Relaxed structures: amorphous SiO2/HfO2 with an oxide layer of 75% Ga and 25% Lu

Each slab has the added oxide between SiO2 below and HfO2 above. Learned potentials melted, quenched and relaxed it. DFT then relaxed only its middle, for up to 12 steps.

A slab (Ga6Hf24Lu2O108Si24), relaxed in r2SCAN:
164
Lattice="10.5 0 0 0 10.5 0 0 0 30" pbc="T T F"
O 4.485 0.013 5.391
O 4.401 7.62 5.454
O 4.502 2.638 5.938
O 2.312 8.982 6.032
Si 3.951 9.093 5.99
O 3.802 5.15 6.134
Si 5.057 1.201 6.388
O 6.688 1.162 6.553
Si 4.222 6.594 6.735
O 2.048 3.235 6.766
Si 3.596 3.694 6.782
O 0.42 6.954 7.168
Si 1.615 8.083 7.241
O 8.996 0.065 7.44
O 10.227 4.294 7.391
O 5.656 6.439 7.477
O 4.698 9.013 7.454
O 2.917 7.122 7.65
O 8.428 6.353 7.667
Si 7.608 0.792 7.87
O 4.47 0.941 7.906
Si 0.862 3.185 7.866
Si 9.959 5.845 7.907
O 0.477 1.61 8.049
O 0.916 9.347 8.042
Si 10.395 0.1 8.303
O 4.059 3.789 8.33
Si 6.963 6.134 8.369
Si 5.059 10.08 8.602
O 8.03 2.126 8.741
O 6.933 4.547 8.66
O 6.671 10.283 8.768
O 1.39 3.783 9.293
O 10.294 5.873 9.492
Si 7.346 3.302 9.585
O 6.814 7.066 9.683
Si 4.522 3.523 9.858
O 9.975 10.461 9.9
O 5.912 2.703 10.014
O 4.275 9.978 9.984
Si 0.903 4.978 10.271
O 4.689 5.044 10.371
O 2.155 5.882 10.641
O 4.087 7.53 10.644
O 8.327 3.771 10.763
O 8.603 8.435 10.881
O 3.658 2.728 11.019
Si 3.681 6.06 11.089
Si 7.13 7.783 11.084
Si 4.421 8.981 11.237
Si 9.72 9.555 11.229
O 0.266 4.411 11.622
O 6.028 8.904 11.569
O 0.693 9.015 11.704
Si 9.329 3.805 12.044
O 7.052 6.677 12.29
O 3.299 9.318 12.353
Si 4.36 2.39 12.466
O 9.098 10.326 12.562
O 4.872 0.883 12.687
O 9.495 2.363 12.661
O 3.803 5.844 12.671
O 5.624 3.407 12.795
Si 1.768 9.254 12.903
O 8.677 4.9 13.089
Si 8.166 6.417 13.444
O 8.955 7.822 13.537
O 1.356 0.112 13.728
Ga 10.139 1.016 13.724
O 3.313 2.842 13.683
O 1.79 8.032 13.952
Ga 8.221 9.397 14.042
Hf 4.013 4.666 14.156
Ga 6.788 3.361 14.288
Ga 5.31 0.499 14.387
O 0.166 6.105 14.711
O 6.503 9.624 14.71
O 5.822 4.838 14.856
O 0.424 2.163 15.041
Si 1.508 6.89 15.026
O 8.369 2.922 15.079
O 7.845 6.215 15.061
O 2.792 5.871 15.192
O 9.172 10.453 15.219
O 5.819 2.081 15.275
O 4.09 10.449 15.671
Lu 2.159 0.965 15.813
Ga 9.401 5.763 15.921
Si 9.705 2.749 15.959
O 4.857 7.393 16.496
O 10.091 4.179 16.614
O 1.507 7.424 16.566
Lu 6.383 5.856 16.677
Hf 5.487 9.268 16.748
Ga 6.147 2.314 17.105
O 9.622 1.716 17.209
O 4.441 4.631 17.165
O 1.217 10.236 17.232
O 7.299 8.595 17.28
Hf 8.678 10.339 17.29
O 7.097 3.869 17.407
Hf 3.252 6.334 17.351
O 6.798 0.606 17.536
O 2.041 2.203 17.656
O 1.904 4.896 17.655
O 8.82 6.055 17.666
O 9.632 8.659 17.899
O 4.739 1.984 18.248
Hf 1.158 8.492 18.393
Hf 3.351 3.51 18.525
Hf 0.144 5.05 18.548
O 3.057 7.874 18.592
O 4.891 9.479 18.61
Hf 0.614 1.04 18.733
O 6.438 6.394 18.827
Hf 8.199 7.678 19.018
O 9.248 0.426 19.292
Hf 7.572 4.502 19.275
O 0.37 6.86 19.416
O 9.447 3.627 19.482
O 3.77 5.708 19.559
Hf 5.516 0.573 19.748
Hf 4.864 7.681 19.924
O 0.969 9.762 19.865
O 6.418 3.137 19.982
O 1.336 4.336 19.994
O 8.545 6.045 20.227
O 6.605 9.064 20.291
O 1.182 1.719 20.469
O 3.745 3.243 20.491
O 3.877 0.618 20.692
O 9.069 8.479 20.756
O 3.637 8.317 21.248
Hf 0.069 3.264 21.314
Hf 2.791 5.03 21.291
Hf 10.095 10.21 21.512
Hf 10.162 6.81 21.566
O 5.989 6.992 21.615
Hf 5.38 3.256 21.743
O 6.243 1.166 21.751
O 1.698 6.537 21.896
Hf 2.602 1.446 22.131
O 9.791 4.87 22.177
Hf 7.464 8.489 22.212
O 9.75 1.702 22.274
O 1.849 3.374 22.303
O 1.316 0.001 22.435
O 4.483 4.998 22.405
O 7.271 3.577 22.469
O 0.23 8.412 22.683
Hf 2.321 8.569 22.686
O 8.406 10.168 22.83
O 8.527 6.911 22.919
O 4.318 2.188 22.955
Hf 5.357 0.253 23.368
Hf 8.04 1.826 23.389
Hf 5.125 6.711 23.428
O 3.438 10.302 23.387
O 5.923 8.781 23.539
Hf 8.164 4.953 23.604
O 3.371 7.442 23.93
O 6.51 5.712 24.402
O 8.762 3.298 24.508
O 6.597 1.134 24.559

A slab (Ga6Hf24Lu2O108Si24), relaxed in r2SCAN:
164
Lattice="10.5 0 0 0 10.5 0 0 0 29" pbc="T T F"
O 0.985 2.749 5.347
O 1.237 5.369 5.474
O 4.037 5.784 5.545
O 2.121 0.061 5.721
O 10.129 0.573 5.722
O 2.299 7.861 5.699
O 9.185 4.072 5.93
Si 0.334 4.105 6.044
O 6.572 4.59 6.033
Si 2.515 6.272 6.022
O 8.583 8.67 6.026
Si 1.067 1.28 6.056
O 7.373 2.01 6.109
O 6.233 7.219 6.093
Si 5.492 5.781 6.359
Si 7.741 3.559 6.561
Si 1.964 9.177 6.596
Si 9.562 9.841 6.634
O 6.373 9.893 6.566
Si 7.108 8.425 6.725
Si 7.122 0.737 7.124
O 0.416 9.106 7.146
O 1.441 1.63 7.625
O 0.587 4.054 7.645
O 2.531 6.176 7.639
O 8.574 0.166 7.651
O 5.068 5.57 7.919
O 2.905 9.26 7.922
O 7.752 3.458 8.216
O 3.155 3.699 8.19
O 7.347 8.009 8.285
O 6.284 1.317 8.38
Si 1.657 3.068 8.361
Si 3.575 5.255 8.474
Si 7.114 2.43 9.282
Si 2.609 9.115 9.512
O 1.535 2.775 9.933
O 3.421 5.653 10.036
O 2.447 0.144 10.06
O 8.271 1.62 10.114
O 3.907 8.272 10.084
O 1.243 8.386 10.105
O 6.284 3.428 10.308
Si 1.685 1.389 10.737
Si 4.283 6.834 10.733
O 9.358 9.564 10.712
O 5.783 6.182 10.82
Si 9.126 0.635 11.059
O 0.17 1.112 11.218
Si 6.479 4.754 11.232
Si 0.018 8.517 11.176
O 8.1 5.015 11.413
O 9.707 7.118 11.396
O 2.659 1.693 12.024
Si 9.095 5.95 12.258
O 3.78 7.051 12.278
O 8.318 0.738 12.477
O 0.597 8.877 12.662
O 6 4.431 12.761
O 10.201 5.145 13.084
Si 2.156 1.598 13.524
O 7.369 9.023 13.453
O 7.974 6.431 13.585
O 0.69 2.157 13.653
Si 7.837 0.06 13.83
Si 3.939 6.805 13.825
Ga 10.337 3.638 14.088
O 2.308 0.103 14.207
Ga 1.508 8.909 14.17
O 8.596 3.113 14.277
Hf 7.25 4.411 14.323
O 3.414 5.323 14.289
O 5.495 7.136 14.305
Si 7.056 7.683 14.254
O 6.559 0.664 14.591
O 3.168 2.274 14.642
O 2.727 7.574 14.663
O 9.11 0.103 14.861
Ga 4.074 3.798 15.06
O 5.836 3.376 15.25
O 0.767 4.105 15.687
O 0.202 6.699 15.724
O 7.663 7.833 15.759
O 0.725 9.337 15.853
Ga 6.024 1.641 15.957
O 4.048 9.595 16.047
Si 10.142 0.087 16.062
Hf 1.938 5.84 16.054
Hf 2.858 0.681 16.226
Ga 8.982 6.542 16.204
O 7.918 5.024 16.264
O 0.714 1.281 16.382
O 3.51 4.499 16.645
O 4.433 1.739 16.873
O 6.893 1.757 17.548
Hf 0.532 3.298 17.531
O 9.386 10.115 17.456
O 2.441 7.354 17.563
Hf 4.151 8.596 17.709
O 9.309 2.28 17.755
O 5.697 7.233 17.777
O 2.342 2.378 17.913
O 9.23 7.447 17.853
O 1.497 5.085 18.022
Lu 0.625 8.698 18.035
Ga 4.015 3.417 18.119
Hf 7.755 3.674 18.061
Lu 7.414 8.749 18.056
O 2.602 10.085 18.102
O 5.764 4.134 18.174
O 9.603 4.651 18.342
O 5.476 9.871 18.461
Hf 9.324 0.948 19.304
Hf 6.053 1.068 19.306
Hf 5.679 5.93 19.337
Hf 2.404 6.234 19.391
Hf 2.129 1.053 19.454
O 3.858 4.874 19.489
Hf 9.162 6.243 19.462
O 0.493 10.269 19.526
O 7.706 10.316 19.531
O 7.507 5.067 19.57
O 4.145 1.98 19.726
O 0.551 2.343 19.78
O 7.651 2.381 19.844
O 0.579 7.273 19.786
O 3.992 7.529 19.77
O 7.536 7.533 19.835
O 2.316 1.097 21.488
O 5.825 1.1 21.486
O 9.326 1.1 21.481
O 2.314 6.349 21.49
O 5.823 6.354 21.486
O 9.321 6.353 21.492
O 2.319 3.621 21.688
O 5.822 3.625 21.678
O 9.32 3.627 21.68
O 2.329 8.874 21.685
O 5.828 8.877 21.676
O 9.331 8.875 21.684
Hf 0.568 2.507 21.971
Hf 4.072 2.509 21.973
Hf 7.573 2.509 21.967
Hf 0.578 7.758 21.978
Hf 4.078 7.76 21.971
Hf 7.578 7.76 21.972
Hf 2.32 5.092 23.073
Hf 5.823 5.094 23.067
Hf 9.32 5.093 23.073
Hf 2.329 10.343 23.073
Hf 5.831 10.342 23.068
Hf 9.331 10.345 23.069
O 0.572 1.132 23.442
O 4.074 1.134 23.441
O 7.582 1.134 23.437
O 0.572 6.382 23.45
O 4.07 6.384 23.439
O 7.569 6.386 23.445
O 0.566 3.941 23.5
O 4.074 3.945 23.498
O 7.57 3.943 23.496
O 0.583 9.19 23.505
O 4.084 9.193 23.5
O 7.577 9.193 23.498

A slab (Ga6Hf24Lu2O108Si24), relaxed in r2SCAN:
164
Lattice="10.5 0 0 0 10.5 0 0 0 29" pbc="T T F"
O 5.09 1.649 5.398
O 2.459 2.173 5.413
O 3.092 10.142 5.38
O 7.808 2.2 5.663
O 2.63 7.328 5.688
Si 3.602 1.123 5.883
O 6.095 4.151 5.925
O 10.441 2.784 5.978
O 9.418 0.23 6.141
Si 6.279 2.517 6.115
O 2.141 4.635 6.071
O 0.182 6.115 6.133
Si 3.26 8.761 6.231
Si 1.507 3.139 6.31
Si 9.194 1.832 6.439
Si 1.749 6.162 6.463
O 4.846 8.746 6.454
O 8.343 5.433 6.57
O 9.32 8.074 6.698
Si 6.777 5.261 6.915
O 6.265 6.781 6.87
O 7.219 9.412 6.993
Si 9.443 6.507 7.069
Si 8.832 9.543 7.094
Si 6.088 8.315 7.36
O 3.617 1.126 7.514
O 6.202 2.205 7.714
O 2.619 8.9 7.708
O 1.699 2.822 7.905
O 8.988 1.961 8.064
O 1.749 6.509 8.071
O 6.53 4.688 8.415
Si 3.077 2.262 8.541
O 4.138 3.494 8.641
O 9.324 9.931 8.592
O 9.465 6.393 8.701
Si 5.746 3.326 8.792
Si 2.61 7.685 8.783
O 5.972 8.357 8.993
O 3.969 6.852 9.097
Si 9.274 0.914 9.284
O 0.185 1.202 9.987
O 3.056 1.623 10.024
Si 4.893 7.821 10.022
O 6.241 2.991 10.251
Si 9.484 6.593 10.3
O 1.921 7.488 10.323
O 8.088 0.988 10.385
O 3.903 9.046 10.489
O 8.039 6.107 10.841
O 0.165 5.629 10.874
O 9.778 8.072 10.996
O 5.574 7.074 11.237
Si 1.529 6.312 11.434
Si 3.263 1.83 11.625
Ga 0.446 1.295 11.75
Si 5.983 3.204 11.809
Si 6.782 6.209 11.822
O 1.384 9.696 11.849
Si 3.085 9.432 11.872
Si 7.937 0.991 12.012
O 4.433 2.847 12.03
O 2.513 5.27 12.126
O 3.656 0.384 12.273
O 1.853 2.272 12.256
O 6.262 4.745 12.271
Si 0.173 8.574 12.283
O 7.037 2.264 12.548
O 7.197 10.177 12.522
O 9.42 1.213 12.651
O 1.077 7.266 12.743
O 3.495 8.324 12.951
O 7.182 6.913 13.247
O 9.92 9.015 13.58
Ga 2.338 4.537 13.839
Lu 7.81 8.979 14.018
O 9.085 4.862 14.147
O 0.914 3.55 14.443
O 3.957 3.959 14.393
Ga 2.654 7.626 14.368
Ga 7.542 5.689 14.557
Si 9.998 3.904 15.097
O 2.29 6.054 15.147
O 6.064 8.83 15.499
O 6.093 1.408 15.56
O 8.254 7.276 15.561
O 2.932 8.962 15.604
O 9.118 2.644 15.682
O 6.536 4.771 15.747
Hf 4.899 3.123 15.801
O 3.54 1.433 15.919
O 8.399 10.002 16.025
Hf 4.78 10.24 16.015
Ga 9.77 6.645 16.301
O 10.377 4.967 16.364
Hf 7.93 1.313 16.553
O 3.506 3.605 17.235
Hf 7.34 8.487 17.201
O 0.562 7.468 17.311
Ga 2.148 8.814 17.314
Hf 2.329 1.646 17.524
Lu 2.036 5.28 17.466
O 6.296 10.332 17.622
O 1.106 10.412 17.597
O 1.051 3.176 17.685
O 5.969 3.309 17.662
O 5.972 6.961 17.657
Hf 7.014 5.083 17.785
O 3.708 10.036 17.769
O 8.537 6.607 17.916
O 3.007 7.371 18.1
O 9.004 1.424 18.305
O 8.453 4.059 18.562
O 8.776 8.959 18.734
O 3.508 1.702 19.119
Hf 10.137 3.325 19.073
Hf 10.16 10.46 19.088
Hf 5.014 0.104 19.235
Hf 4.6 3.45 19.157
O 3.466 5.147 19.232
Hf 4.615 6.877 19.174
Hf 10.03 7.202 19.175
O 0.464 5.313 19.407
O 5.986 5.194 19.596
O 0.692 1.631 19.721
O 5.972 1.76 19.749
O 0.734 8.718 19.692
O 5.615 8.691 19.698
O 4.734 3.46 21.308
O 9.984 3.465 21.295
O 4.735 6.956 21.308
O 9.986 6.967 21.296
O 4.738 10.465 21.306
O 9.989 10.47 21.294
O 2.014 3.469 21.492
O 7.261 3.46 21.508
O 2.016 6.967 21.492
O 7.264 6.962 21.503
O 2.018 10.464 21.49
O 7.266 10.463 21.5
Hf 0.9 1.716 21.774
Hf 6.15 1.71 21.795
Hf 0.899 5.217 21.776
Hf 6.149 5.211 21.794
Hf 0.901 8.717 21.776
Hf 6.153 8.712 21.79
Hf 3.483 3.464 22.889
Hf 8.741 3.461 22.887
Hf 3.483 6.963 22.889
Hf 8.74 6.963 22.886
Hf 3.484 10.463 22.887
Hf 8.742 10.463 22.885
O 2.337 1.715 23.303
O 4.779 1.71 23.267
O 7.594 1.71 23.32
O 10.037 1.716 23.252
O 2.337 5.217 23.308
O 4.78 5.208 23.267
O 7.595 5.214 23.316
O 10.036 5.214 23.253
O 2.336 8.715 23.311
O 4.779 8.712 23.258
O 7.593 8.714 23.317
O 10.035 8.718 23.251

A slab (Ga6Hf24Lu2O108Si24), relaxed in r2SCAN:
164
Lattice="10.5 0 0 0 10.5 0 0 0 29" pbc="T T F"
O 4.387 8.602 5.343
O 2.157 7.042 5.483
O 7.006 9.18 5.508
O 1.742 9.541 5.561
O 4.971 0.527 5.753
O 9.665 8.575 5.771
Si 2.89 8.423 5.919
Si 5.517 9.542 6.06
O 5.868 2.868 6.198
O 2.182 4.626 6.223
O 10.315 5.756 6.163
O 10.125 0.453 6.291
O 7.888 6.806 6.267
Si 8.16 8.385 6.342
O 8.047 4.34 6.367
Si 0.329 9.527 6.381
O 3.144 2.26 6.506
Si 1.388 6 6.46
Si 4.702 1.822 6.665
O 0.4 2.81 6.681
Si 8.85 5.644 6.832
Si 1.938 3.24 6.986
Si 7.188 3.207 7.089
O 8.286 2.009 7.245
Si 9.874 1.693 7.263
O 3.113 8.473 7.536
O 5.635 9.435 7.673
O 8.072 8.752 7.936
O 0.643 9.047 7.919
O 1.496 6.551 7.992
O 4.987 1.571 8.257
O 8.966 5.626 8.455
Si 1.843 8.073 8.46
O 1.97 3.516 8.571
O 6.578 3.609 8.559
O 10.328 1.296 8.748
Si 6.776 9.222 8.8
Si 5.444 2.745 9.313
O 7.15 0.128 9.462
O 4.186 3.607 9.807
Si 2.631 3.306 9.996
Si 8.762 5.08 9.986
O 6.542 8.131 9.98
O 2.088 8.217 10.025
Si 0.55 1.368 10.203
O 8.452 3.513 10.166
O 2.144 1.771 10.301
O 6.035 2.195 10.677
O 7.501 5.82 10.68
Si 6.729 0.764 10.892
O 10.115 5.316 10.909
O 2.13 4.421 11.041
O 0.336 10.464 10.961
Si 7.448 7.368 11.111
O 10.405 2.465 11.202
O 8.986 7.833 11.265
Si 8.801 2.646 11.503
O 5.585 10.36 11.504
O 8.146 1.15 11.573
Si 2.397 7.958 11.589
Si 0.925 5.112 11.828
O 3.925 7.674 11.879
O 1.338 6.746 12.084
Ga 5.218 8.845 12.318
O 6.707 7.674 12.547
O 1.938 9.213 12.497
Si 0.644 10.2 12.515
Ga 9.906 7.504 12.771
O 8.673 3.321 12.914
O 9.953 9.339 13.246
O 0.85 4.508 13.345
O 0.875 0.999 13.446
O 5.514 9.428 14.037
O 5.956 1.598 14.205
O 10.017 6.555 14.245
Lu 10.038 2.763 14.397
Si 5.122 0.325 14.848
O 3.545 0.519 14.835
Ga 1.096 5.776 14.821
O 5.892 5.893 14.791
Hf 6.62 7.664 14.784
Ga 1.805 0.657 15.063
O 8.825 0.914 15.09
Ga 9.589 9.719 15.108
O 2.219 7.135 15.523
O 0.928 9.625 15.542
O 8.382 8.436 15.678
Hf 7.134 1.902 15.77
O 1.066 2.106 15.908
O 8.593 3.411 15.94
O 2.22 4.426 15.882
Lu 4.354 5.092 15.905
O 5.441 8.192 16.129
O 5.79 0.447 16.338
O 5.792 3.438 16.843
Hf 1.614 8.22 17.038
O 10.427 7.065 17.283
Hf 1.591 3.233 17.46
O 4.178 6.386 17.472
O 0.05 4.567 17.611
O 7.157 6.723 17.848
O 3.41 9.167 17.792
O 10.416 9.535 17.762
O 7.626 1.818 17.939
Hf 8.879 3.447 17.914
Hf 8.764 8.169 17.863
O 3.586 3.826 17.999
Hf 5.314 8.132 18.038
O 7.068 9.314 18.018
O 2.154 1.425 18.344
Si 5.09 3.209 18.3
O 10.288 2.215 18.465
O 5.064 1.708 18.91
O 1.94 6.995 18.869
Hf 3.449 0.179 19.123
Hf 0.175 5.999 19.111
Hf 0.171 0.389 19.16
Hf 6.925 0.383 19.152
Hf 3.486 5.722 19.201
Ga 6.903 5.871 19.448
O 5.545 4.3 19.477
O 8.518 4.588 19.538
O 9.148 7.231 19.548
O 1.74 4.527 19.658
O 5.21 6.88 19.697
O 5.245 9.723 19.662
O 8.789 10.182 19.688
O 1.764 9.795 19.769
O 0.034 0.446 21.319
O 3.533 0.441 21.319
O 7.027 0.444 21.322
O 0.025 5.695 21.323
O 3.526 5.696 21.324
O 7.028 5.692 21.323
O 0.026 3.17 21.517
O 3.529 3.168 21.51
O 7.024 3.167 21.514
O 0.023 8.418 21.517
O 3.527 8.416 21.52
O 7.031 8.414 21.511
Hf 1.777 4.285 21.803
Hf 5.276 4.287 21.805
Hf 8.775 4.285 21.805
Hf 1.776 9.532 21.802
Hf 5.279 9.533 21.803
Hf 8.776 9.535 21.802
Hf 0.028 1.697 22.903
Hf 3.529 1.697 22.901
Hf 7.026 1.699 22.905
Hf 0.022 6.947 22.908
Hf 3.524 6.947 22.91
Hf 7.027 6.949 22.907
O 1.781 0.401 23.274
O 5.28 0.404 23.276
O 8.78 0.408 23.27
O 1.781 2.843 23.326
O 5.274 2.848 23.333
O 8.774 2.848 23.332
O 1.774 5.651 23.279
O 5.273 5.655 23.28
O 8.774 5.655 23.278
O 1.77 8.093 23.332
O 5.279 8.096 23.331
O 8.773 8.099 23.337

A slab (Ga6Hf24Lu2O108Si24), relaxed in r2SCAN:
164
Lattice="10.5 0 0 0 10.5 0 0 0 29" pbc="T T F"
O 1.002 2.716 5.393
O 2.278 7.878 5.415
O 2.104 0.169 5.456
O 9.487 4.816 5.511
O 1.642 5.239 5.522
O 3.65 2.209 5.658
O 10.461 9.365 5.718
Si 0.465 4.179 5.936
Si 2.14 1.703 6.008
Si 1.547 9.244 5.997
O 4.192 6.049 6.101
Si 2.596 6.413 6.12
O 9.032 7.354 6.101
O 7.857 9.764 6.064
O 6.905 5.936 6.159
O 5.622 3.816 6.257
O 6.033 1.217 6.43
Si 8.516 5.862 6.372
Si 9.152 8.893 6.529
Si 4.952 2.414 6.606
Si 5.515 5.344 6.773
Si 6.982 0.121 7.132
O 0.287 3.91 7.526
O 2.01 1.713 7.644
O 1.738 9.137 7.6
O 2.138 6.531 7.675
O 8.753 5.523 7.936
O 6.092 9.52 7.962
O 8.085 0.843 8.116
O 4.447 2.524 8.157
O 9.304 9.105 8.165
O 5.449 5.414 8.409
O 3.814 0.083 8.524
Si 2.284 7.912 8.497
Si 9.769 4.477 8.626
Si 3.244 1.565 8.686
O 3.886 8.082 8.746
Si 4.805 9.402 8.933
Si 9.101 10.489 9.073
O 10.372 0.983 9.284
O 8.797 3.377 9.351
Si 5.139 4.891 9.931
O 0.028 5.213 9.89
O 1.578 8.111 9.939
O 2.795 1.736 10.2
O 6.281 3.79 10.302
O 3.659 4.218 10.323
O 5.397 9.438 10.434
O 8.409 10.094 10.468
Si 7.849 3.598 10.655
Ga 0.748 1.405 10.784
O 5.222 6.208 10.844
O 9.652 7.453 10.991
Si 9.721 5.87 11.148
Si 2.96 3.047 11.221
Si 1.625 9.027 11.288
O 8.373 4.986 11.352
O 3.071 9.706 11.419
O 0.62 10.259 11.531
O 1.369 2.988 11.61
Ga 8.485 8.756 11.616
O 8.036 2.341 11.658
Si 4.591 9.457 11.832
O 7.118 7.688 11.986
Si 5.779 6.886 12.203
O 3.986 2.631 12.387
O 1.43 8.025 12.543
O 5.116 0.208 12.685
O 10.41 5.856 12.701
O 4.704 8.067 12.673
Si 7.884 1.835 13.205
Si 0.098 7.468 13.223
O 5.884 5.719 13.318
O 7.929 0.234 13.434
Si 4.835 1.645 13.365
O 9.301 8.436 13.401
O 6.346 2.314 13.699
O 9.024 2.588 14.088
Ga 6.94 5.98 14.734
O 4.218 1.497 14.807
Lu 0.101 4.916 14.791
O 0.539 7.135 14.756
O 6.762 7.828 14.979
Hf 8.238 9.443 15.043
O 0.91 2.982 15.303
O 8.6 5.463 15.294
O 3.24 8.981 15.269
O 9.797 0.058 15.503
Hf 5.109 8.734 15.73
Hf 9.79 1.902 15.893
Hf 2.21 7.404 15.89
O 6.455 10.439 15.874
O 1.94 5.322 15.965
Lu 5.705 2.271 16.055
O 6.315 4.722 16.082
O 4.23 6.82 16.08
O 7.976 2.582 16.599
O 3.86 3.499 16.559
Ga 4.622 5.165 16.678
Ga 8.16 4.423 16.835
Hf 1.901 3.522 16.987
O 8.216 9.062 17.059
O 10.146 4.474 17.176
O 0.572 1.87 17.641
O 1.528 8.07 17.558
O 5.454 8.703 17.715
O 5.387 1.233 17.932
Hf 7.009 10.254 17.979
O 4.835 5.178 18.495
O 1.777 4.826 18.645
O 8.106 4.944 18.677
O 8.485 0.846 18.795
Hf 10.261 5.001 19.134
O 3.098 2.743 19.237
Hf 10.235 1.31 19.354
Hf 1.652 8.382 19.465
O 3.334 9.836 19.452
Hf 4.318 1.194 19.554
Ga 6.511 4.932 19.599
Hf 4.83 8.289 19.551
O 3.24 7.042 19.685
Hf 3.419 4.687 19.788
O 0.005 3.231 20.024
O 0.398 6.75 19.966
O 0.563 10.094 19.963
O 5.87 10.105 19.956
O 5.574 3.335 20.077
O 5.998 6.7 20.075
O 7.245 1.418 21.64
O 7.248 4.925 21.642
O 7.247 8.416 21.646
O 1.998 1.422 21.652
O 2.002 4.919 21.659
O 1.998 8.415 21.652
O 4.719 1.41 21.84
O 9.974 1.42 21.841
O 4.724 4.913 21.849
O 9.975 4.917 21.846
O 4.722 8.411 21.846
O 9.973 8.418 21.84
Hf 0.592 3.168 22.14
Hf 5.835 3.162 22.124
Hf 0.593 6.668 22.137
Hf 5.841 6.663 22.134
Hf 0.59 10.167 22.131
Hf 5.836 10.163 22.129
Hf 3.254 1.409 23.237
Hf 8.501 1.417 23.226
Hf 3.257 4.91 23.242
Hf 8.502 4.917 23.229
Hf 3.254 8.409 23.237
Hf 8.505 8.417 23.229
O 1.962 3.162 23.615
O 7.21 3.169 23.591
O 1.962 6.669 23.614
O 7.212 6.668 23.608
O 1.963 10.167 23.603
O 7.21 10.173 23.598
O 4.406 3.157 23.659
O 9.65 3.166 23.661
O 4.406 6.659 23.664
O 9.652 6.669 23.655
O 4.405 10.159 23.662
O 9.651 10.167 23.654

A slab (Ga6Hf24Lu2O108Si24), relaxed in r2SCAN:
164
Lattice="10.5 0 0 0 10.5 0 0 0 29" pbc="T T F"
O 3.56 4.599 5.331
O 1.228 3.155 5.534
O 6.222 5.467 5.585
O 5.62 2.829 5.657
O 1.014 5.761 5.684
O 0.452 0.403 5.928
O 6.392 0.08 6.042
Si 5.069 4.354 5.977
Si 2.032 4.522 5.982
O 8.871 6.285 5.998
O 6.923 8.059 6.106
O 0.21 8.219 6.188
Si 7.275 6.494 6.34
Si 0.953 1.858 6.495
Si 10.4 6.647 6.485
Si 6.131 1.59 6.609
Si 7.186 9.444 6.921
Si 10.399 9.663 6.861
O 8.786 9.761 7.031
O 2.431 1.623 7.104
O 7.603 1.926 7.168
O 10.278 2.245 7.549
O 4.848 4.446 7.584
O 2.263 4.556 7.594
O 5.017 1.381 7.762
O 8.531 4.134 7.924
O 7.056 6.276 7.931
Si 8.781 2.547 8.056
O 0.083 6.417 8.095
Si 3.51 1.493 8.296
O 0.661 9.747 8.306
O 6.623 9.384 8.456
Si 3.548 4.322 8.553
Si 7.683 5.137 8.862
O 3.064 0.186 9.105
O 3.448 2.837 9.201
O 8.758 1.886 9.514
Si 1.498 10.452 9.495
O 6.677 4.185 9.722
Si 10.245 6.279 9.66
O 3.694 5.373 9.754
O 8.693 5.886 9.889
O 1.056 1.418 10.07
Si 6.428 9.413 10.1
O 0.696 5.091 10.222
O 0.037 7.614 10.52
O 6.336 7.868 10.597
O 5.223 10.344 10.623
O 7.777 10.18 10.665
Si 8.372 1.145 10.905
O 1.573 9.626 10.851
O 2.602 7.314 11.066
Si 6.505 3.552 11.246
Si 3.349 5.912 11.225
Si 1.268 8.156 11.422
O 5.011 3.053 11.484
Si 0.615 1.637 11.633
O 7.446 2.266 11.619
Lu 4.104 1.2 11.671
O 9.701 0.883 11.825
Si 0.733 4.71 11.811
O 0.287 3.182 11.938
Ga 6.324 6.687 11.941
O 7.064 4.845 12.104
O 2.369 4.907 12.111
O 4.596 5.986 12.253
O 10.23 5.619 12.632
O 1.816 1.317 12.697
O 1.037 8.315 12.982
O 7.685 6.996 13.198
Ga 8.537 5.307 13.252
O 4.668 0.663 13.626
O 5.381 8.612 13.562
Hf 3.566 5.056 14.215
O 2.551 6.735 14.444
Si 1.769 8.129 14.445
Si 4.526 9.697 14.396
O 4.856 3.515 14.46
O 1.993 3.893 14.465
Ga 6.659 7.763 14.537
O 8.696 4.16 14.599
O 2.945 9.301 14.56
Hf 1.582 2.06 14.705
O 5.634 6.249 14.888
Hf 5.076 1.853 15.442
O 0.579 8.308 15.51
O 3.119 1.497 15.622
O 7.151 1.599 15.639
O 7.691 8.569 15.746
O 10.426 1.891 15.83
O 5.315 10.078 15.783
Hf 8.653 2.914 16.082
Si 5.507 5.605 16.349
O 3.954 5.167 16.373
Ga 9.49 8.175 16.374
O 6.623 4.499 16.715
Hf 7.236 10.355 16.939
O 9.211 9.826 17.07
O 9.193 6.691 17.419
O 5.149 1.574 17.603
O 5.78 6.688 17.569
O 1.689 4.228 17.74
O 9.067 4.178 17.672
O 8.623 1.578 17.799
O 1.927 6.75 17.816
O 2.018 1.192 17.914
Hf 0.114 0.531 17.962
Ga 3.175 5.371 18.083
Hf 7.53 5.672 18.236
Ga 3.696 0.485 18.3
Hf 0.235 5.474 18.326
O 6.455 9.448 18.449
O 0.762 9.379 18.694
O 3.709 9.234 18.836
O 4.007 4.062 19.075
Hf 5.495 2.732 19.433
Lu 1.942 2.86 19.364
O 7.118 4.087 19.387
Hf 1.956 8.022 19.384
Hf 5.431 8.001 19.36
Hf 8.829 2.833 19.453
O 0.014 1.483 19.727
O 0.01 4.065 19.722
O 3.756 6.786 19.743
O 7.045 6.802 19.799
O 3.808 1.511 19.887
O 7.147 1.606 19.923
O 0.402 6.73 19.868
O 1.931 2.713 21.518
O 5.434 2.716 21.515
O 8.925 2.719 21.52
O 1.947 7.962 21.511
O 5.441 7.965 21.511
O 8.933 7.967 21.518
O 1.936 0.187 21.707
O 5.44 0.19 21.706
O 8.938 0.189 21.71
O 1.94 5.435 21.711
O 5.44 5.437 21.714
O 8.94 5.441 21.721
Hf 0.187 1.303 22.001
Hf 3.688 1.304 21.996
Hf 7.188 1.308 21.998
Hf 0.192 6.55 22.001
Hf 3.691 6.553 21.998
Hf 7.188 6.556 22.003
Hf 1.938 3.967 23.104
Hf 5.436 3.967 23.104
Hf 8.935 3.968 23.108
Hf 1.942 9.215 23.096
Hf 5.441 9.218 23.096
Hf 8.939 9.22 23.101
O 0.182 2.671 23.474
O 3.687 2.673 23.471
O 7.181 2.675 23.476
O 0.192 5.113 23.533
O 3.686 5.116 23.529
O 7.186 5.118 23.533
O 0.197 7.921 23.468
O 3.695 7.924 23.469
O 7.185 7.926 23.476
O 0.19 10.362 23.527
O 3.689 10.366 23.521
O 7.191 10.368 23.524
